Relaxed structures from a DFT study of the aqueous equilibrium [MoO4]²⁻ + C2H4O3 ⇌ [MoO3(C2H2O3)]²⁻ + H2O; ligand, in any protonation state: glycolate

They can include metastable forms and fragments. Learned potentials proposed many of the starting structures.

A dissolved species (2 C, 2 H, 1 Mo and 6 O atoms, charge -2, singlet), relaxed in B3LYP-D4 in a continuum of water:
11
pbc="F F F"
Mo 0.432 1.075 1.225
O -0.404 -0.667 0.842
C -0.578 -1.242 -0.426
C -0.044 -0.326 -1.522
O 0.455 0.766 -1.093
O -0.116 -0.669 -2.72
H -1.648 -1.437 -0.623
H -0.048 -2.21 -0.492
O 0.199 0.879 2.945
O 2.157 1.275 1.032
O -0.407 2.556 0.832

A dissolved species (2 C, 2 H, 1 Mo and 6 O atoms, charge -2, singlet), relaxed in B3LYP-D4 in a continuum of water:
11
pbc="F F F"
Mo 0.455 -1.439 -0.831
O 0.986 0.379 -0.368
C 0.289 1.337 0.387
C -1.049 0.797 0.894
O -1.31 -0.398 0.556
O -1.781 1.539 1.587
H 0.092 2.238 -0.222
H 0.891 1.652 1.259
O 0.412 -2.644 0.432
O 1.89 -1.796 -1.755
O -0.875 -1.665 -1.938

A dissolved species with 12 outer waters (2 C, 26 H, 1 Mo and 18 O atoms, charge -2, singlet), relaxed in B3LYP-D4 in a continuum of water:
47
pbc="F F F"
Mo -1.093 -0.991 0.997
O -0.717 -2.562 -0.146
C -0.725 -2.575 -1.552
C -1.069 -1.198 -2.093
O -1.344 -0.34 -1.192
O -1.058 -0.971 -3.321
H -1.468 -3.299 -1.932
H 0.264 -2.873 -1.942
O -0.782 -1.911 2.446
O 0.043 0.342 1.064
O -2.725 -0.415 1.19
O -2.253 3.247 -3.778
H -2.84 2.993 -4.506
H -1.46 2.664 -3.871
O 3.106 -2.832 2.015
H 2.435 -3.371 1.535
H 3.025 -1.922 1.636
O 1.404 -2.1 4.087
H 0.584 -2.05 3.542
H 2.084 -2.407 3.44
O -1.903 3.573 0.637
H -2.228 3.026 -0.127
H -2.31 4.443 0.512
O -0.135 1.548 -3.657
H 0.565 1.518 -4.326
H -0.507 0.628 -3.615
O 3.409 0.803 -1.296
H 4.08 1.5 -1.245
H 2.538 1.281 -1.276
O 2.784 -0.235 1.219
H 3.101 0.081 0.342
H 1.82 -0.044 1.211
O 0.957 1.955 -1.09
H 0.521 1.381 -0.424
H 0.503 1.783 -1.945
O 1.097 -4.336 0.824
H 0.417 -3.701 0.483
H 1.365 -4.852 0.049
O 2.001 0.537 4.598
H 1.778 -0.413 4.427
H 1.4 0.804 5.308
O -3.126 1.989 2.599
H -2.705 2.617 1.97
H -3.024 1.121 2.153
O -2.835 1.98 -1.353
H -2.28 1.166 -1.377
H -2.693 2.419 -2.222

A dissolved species with 12 outer waters (2 C, 26 H, 1 Mo and 18 O atoms, charge -2, singlet), relaxed in B3LYP-D4 in a continuum of water:
47
pbc="F F F"
Mo 0.089 0.762 1.475
O -0.53 -1.083 1.476
C -0.641 -1.933 0.365
C -0.192 -1.214 -0.896
O 0.142 0 -0.714
O -0.171 -1.808 -1.997
H -1.686 -2.259 0.228
H -0.022 -2.837 0.501
O -0.125 0.928 3.211
O 1.775 1.107 1.214
O -0.92 2.025 0.798
O -3.979 -0.713 -0.382
H -3.51 0.094 -0.688
H -3.895 -0.706 0.597
O -3.835 -0.866 2.418
H -3.473 -0.107 2.939
H -4.731 -0.997 2.763
O -0.646 -4.514 -2.071
H -0.482 -3.54 -2.053
H -0.328 -4.801 -2.94
O 3.454 1.566 -0.863
H 4.153 2.186 -0.608
H 2.893 1.437 -0.057
O 1.211 1.784 -2.512
H 0.741 1.146 -1.923
H 2.094 1.844 -2.087
O 1.597 -0.724 -3.829
H 1.5 0.229 -3.623
H 0.928 -1.142 -3.235
O 0.129 3.926 -0.989
H 0.515 3.287 -1.625
H -0.25 3.34 -0.301
O -2.767 1.197 3.902
H -1.801 1.139 3.702
H -3.04 2.055 3.545
O 2.901 -2.556 -0.022
H 3.193 -1.985 -0.776
H 2.122 -3.024 -0.358
O -2.637 1.567 -1.301
H -2.017 1.769 -0.562
H -3.229 2.332 -1.343
O 3.771 -0.927 -2.066
H 3.741 -0.037 -1.649
H 3.049 -0.904 -2.736
O 2.024 0.982 4.925
H 1.65 1.021 5.818
H 1.238 0.955 4.33
